Relaxed crystal structures

VO(NO3)3 (P21/c), relaxed in r2SCAN+rVV10:
{"group": "P2_1/c", "cell": {"a": 9.775, "b": 12.968, "c": 5.531, "beta": 101.55}, "sites": [["V", "4e", 0.2434, 0.0147, 0.0875], ["N", "4e", 0.1567, 0.1331, 0.7295], ["N", "4e", 0.2229, 0.6449, 0.3373], ["N", "4e", 0.4349, 0.1221, 0.32], ["O", "4e", 0.0971, 0.1853, 0.5651], ["O", "4e", 0.0973, 0.1076, 0.9154], ["O", "4e", 0.1244, 0.5791, 0.3281], ["O", "4e", 0.1776, 0.5223, 0.8071], ["O", "4e", 0.2146, 0.7235, 0.2276], ["O", "4e", 0.278, 0.0953, 0.7494], ["O", "4e", 0.3112, 0.1559, 0.2387], ["O", "4e", 0.3347, 0.6131, 0.4873], ["O", "4e", 0.4459, 0.0275, 0.2492], ["O", "4e", 0.473, 0.6693, 0.057]]}

Na3O(N3) (P4/mbm), relaxed in r2SCAN+rVV10:
{"group": "P4/mbm", "cell": {"a": 6.485, "c": 4.621}, "sites": [["O", "2a", 0, 0, 0], ["Na", "2b", 0, 0, 0.5], ["Na", "4g", 0.2469, 0.7469, 0], ["N", "2c", 0, 0.5, 0.5], ["N", "4h", 0.1284, 0.6284, 0.5]]}

Ga5O6N (P63mc), relaxed in r2SCAN+rVV10:
{"group": "P6_3mc", "cell": {"a": 5.98, "c": 9.634}, "sites": [["Ga", "2b", "1/3", "2/3", 0.375], ["Ga", "2a", 0, 0, 0.4399], ["Ga", "6c", 0.1717, 0.8283, 0.6885], ["N", "2a", 0, 0, 0.2451], ["O", "6c", 0.5044, 0.4956, 0.7559], ["O", "6c", 0.1731, 0.8269, 0.496]]}

Ge2ON2 (Cmc21), relaxed in r2SCAN+rVV10:
{"group": "Cmc2_1", "cell": {"a": 9.289, "b": 5.738, "c": 5.106}, "sites": [["Ge", "8b", 0.1742, 0.156, 0.296], ["N", "8b", 0.2052, 0.1296, 0.6469], ["O", "4a", 0, 0.2483, 0.2107]]}

Ga17O21N3 (Cm), relaxed in r2SCAN+rVV10:
{"group": "Im", "cell": {"a": 17.341, "b": 5.839, "c": 8.297, "beta": 91.04}, "sites": [["Ga", "2a", 0.163, 0, 0], ["Ga", "2a", 0.3361, 0, 0.0205], ["Ga", "2a", 0.5039, 0, 0.0097], ["Ga", "2a", 0.6726, 0, 0.9968], ["Ga", "2a", 0.8481, 0, 0.025], ["Ga", "4b", 0.0851, 0.2504, 0.2435], ["Ga", "4b", 0.4217, 0.2491, 0.272], ["Ga", "4b", 0.7568, 0.2436, 0.2589], ["Ga", "2a", 0.2575, 0, 0.3771], ["Ga", "2a", 0.5902, 0, 0.3843], ["Ga", "2a", 0.9223, 0, 0.3821], ["Ga", "2a", 0.0829, 0, 0.6315], ["Ga", "2a", 0.4168, 0, 0.6325], ["Ga", "2a", 0.7492, 0, 0.6407], ["O", "2a", 0.0152, 0, 0.2745], ["O", "2a", 0.166, 0, 0.245], ["N", "2a", 0.3456, 0, 0.2493], ["O", "2a", 0.5025, 0, 0.2503], ["O", "2a", 0.675, 0, 0.2443], ["N", "2a", 0.8323, 0, 0.2534], ["O", "2a", 0.9934, 0, 0.7462], ["O", "2a", 0.1753, 0, 0.7629], ["O", "2a", 0.3309, 0, 0.7733], ["O", "2a", 0.5046, 0, 0.7675], ["N", "2a", 0.6607, 0, 0.7673], ["O", "2a", 0.8409, 0, 0.7725], ["O", "4b", 0.0911, 0.2439, 0.0101], ["O", "4b", 0.2519, 0.2354, 0.9993], ["O", "4b", 0.4218, 0.2319, 0.013], ["O", "4b", 0.5865, 0.2321, 1.0075], ["O", "4b", 0.7526, 0.242, 0.0179], ["O", "4b", 0.9178, 0.2475, 1.0039]]}

Al17O21N3 (Cm), relaxed in r2SCAN+rVV10:
{"group": "Im", "cell": {"a": 16.732, "b": 5.608, "c": 7.97, "beta": 90.71}, "sites": [["Al", "2a", 0.163, 0, 0], ["Al", "2a", 0.3359, 0, 0.015], ["Al", "2a", 0.5033, 0, 0.0074], ["Al", "2a", 0.6712, 0, 0.9968], ["Al", "2a", 0.8469, 0, 0.0204], ["Al", "4b", 0.0854, 0.2504, 0.2427], ["Al", "4b", 0.4203, 0.2491, 0.2679], ["Al", "4b", 0.7559, 0.2434, 0.2563], ["Al", "2a", 0.2551, 0, 0.3763], ["Al", "2a", 0.5882, 0, 0.3835], ["Al", "2a", 0.9224, 0, 0.3807], ["Al", "2a", 0.0829, 0, 0.6301], ["Al", "2a", 0.4168, 0, 0.6292], ["Al", "2a", 0.7507, 0, 0.6352], ["O", "2a", 0.0144, 0, 0.2748], ["O", "2a", 0.1644, 0, 0.2444], ["N", "2a", 0.3423, 0, 0.2458], ["O", "2a", 0.5013, 0, 0.2482], ["O", "2a", 0.6739, 0, 0.2448], ["N", "2a", 0.8325, 0, 0.2522], ["O", "2a", 0.9933, 0, 0.7401], ["O", "2a", 0.1741, 0, 0.7612], ["O", "2a", 0.33, 0, 0.7681], ["O", "2a", 0.5046, 0, 0.7647], ["N", "2a", 0.6628, 0, 0.7652], ["O", "2a", 0.8415, 0, 0.7671], ["O", "4b", 0.092, 0.2459, 0.0095], ["O", "4b", 0.2519, 0.2338, 0.995], ["O", "4b", 0.4212, 0.2305, 0.0103], ["O", "4b", 0.586, 0.2312, 0.0057], ["O", "4b", 0.7509, 0.2411, 0.0173], ["O", "4b", 0.9153, 0.2499, -0.0009]]}

Ge2ON2 (Imm2), relaxed in r2SCAN+rVV10:
{"group": "Imm2", "cell": {"a": 3.062, "b": 9.178, "c": 4.828}, "sites": [["Ge", "4d", 0, 0.1747, 0.5], ["N", "4d", 0, 0.2984, 0.1996], ["O", "2a", 0, 0, 0.3504]]}

Ge12O3N14 (Cm), relaxed in r2SCAN+rVV10:
{"group": "Im", "cell": {"a": 31.954, "b": 3.073, "c": 7.945, "beta": 89.07}, "sites": [["Ge", "2a", 0.0376, 0, 0.3197], ["Ge", "2a", 0.5885, 0, 0.5262], ["Ge", "2a", 0.0522, 0, 0.7058], ["Ge", "2a", 0.4635, 0, 0.1903], ["Ge", "2a", 0.9106, 0, 0.9783], ["Ge", "2a", 0.449, 0, 0.7972], ["Ge", "2a", 0.818, 0, 0.8391], ["Ge", "2a", 0.3715, 0, 0.0509], ["Ge", "2a", 0.8341, 0, 0.2316], ["Ge", "2a", 0.2462, 0, 0.719], ["Ge", "2a", 0.6962, 0, 0.5133], ["Ge", "2a", 0.2286, 0, 0.3372], ["N", "2a", 0.5065, 0, 0.8199], ["N", "2a", 0.072, 0, 0.1326], ["N", "2a", 0.5681, 0, 0.3108], ["N", "2a", 0.9946, 0, 0.6954], ["N", "2a", 0.4272, 0, 0.3719], ["N", "2a", 0.934, 0, 0.1885], ["N", "2a", 0.4281, 0, 0.0123], ["N", "2a", 0.2866, 0, 0.3345], ["N", "2a", 0.8542, 0, 0.6564], ["N", "2a", 0.3492, 0, 0.8391], ["N", "2a", 0.7769, 0, 0.2092], ["N", "2a", 0.2161, 0, 0.9167], ["N", "2a", 0.7104, 0, 0.7368], ["N", "2a", 0.8541, 0, 0.0158], ["O", "2a", 0.0707, 0, 0.4953], ["O", "2a", 0.2113, 0, 0.5491], ["O", "2a", 0.6423, 0, 0.4962]]}

Ta3O6N (Cc), relaxed in r2SCAN+rVV10:
{"group": "Cc", "cell": {"a": 18.417, "b": 4.757, "c": 5.691, "beta": 107.36}, "sites": [["Ta", "4a", 0.0056, 0.7658, 0.177], ["Ta", "4a", 0.1529, 0.7568, 0.9847], ["Ta", "4a", 0.8519, 0.7461, 0.6874], ["N", "4a", 0.0475, 0.0356, 0.4224], ["O", "4a", 0.9565, 0.4703, 0.3187], ["O", "4a", 0.1025, 0.5353, 0.233], ["O", "4a", 0.9032, 0.9596, 0.0335], ["O", "4a", 0.1805, 0.0238, 0.2609], ["O", "4a", 0.8278, 0.4745, 0.9091], ["O", "4a", 0.2537, 0.5883, 0.1196]]}

Ga5O6N (C2/m), relaxed in r2SCAN+rVV10:
{"group": "C2/m", "cell": {"a": 13.046, "b": 3.032, "c": 13.034, "beta": 91.23}, "sites": [["Ga", "4i", 0.294, 0, 0.227], ["Ga", "4i", 0.9864, 0, 0.1472], ["Ga", "4i", 0.9429, 0, 0.3824], ["Ga", "4i", 0.675, 0, 0.4188], ["Ga", "4i", 0.343, 0, 0.9673], ["N", "4i", 0.8815, 0, 0.2485], ["O", "4i", 0.1994, 0, 0.3303], ["O", "4i", 0.2423, 0, 0.0915], ["O", "4i", 0.9063, 0, 0.03], ["O", "4i", 0.8341, 0, 0.476], ["O", "4i", 0.5663, 0, 0.1499], ["O", "4i", 0.5238, 0, 0.3966]]}
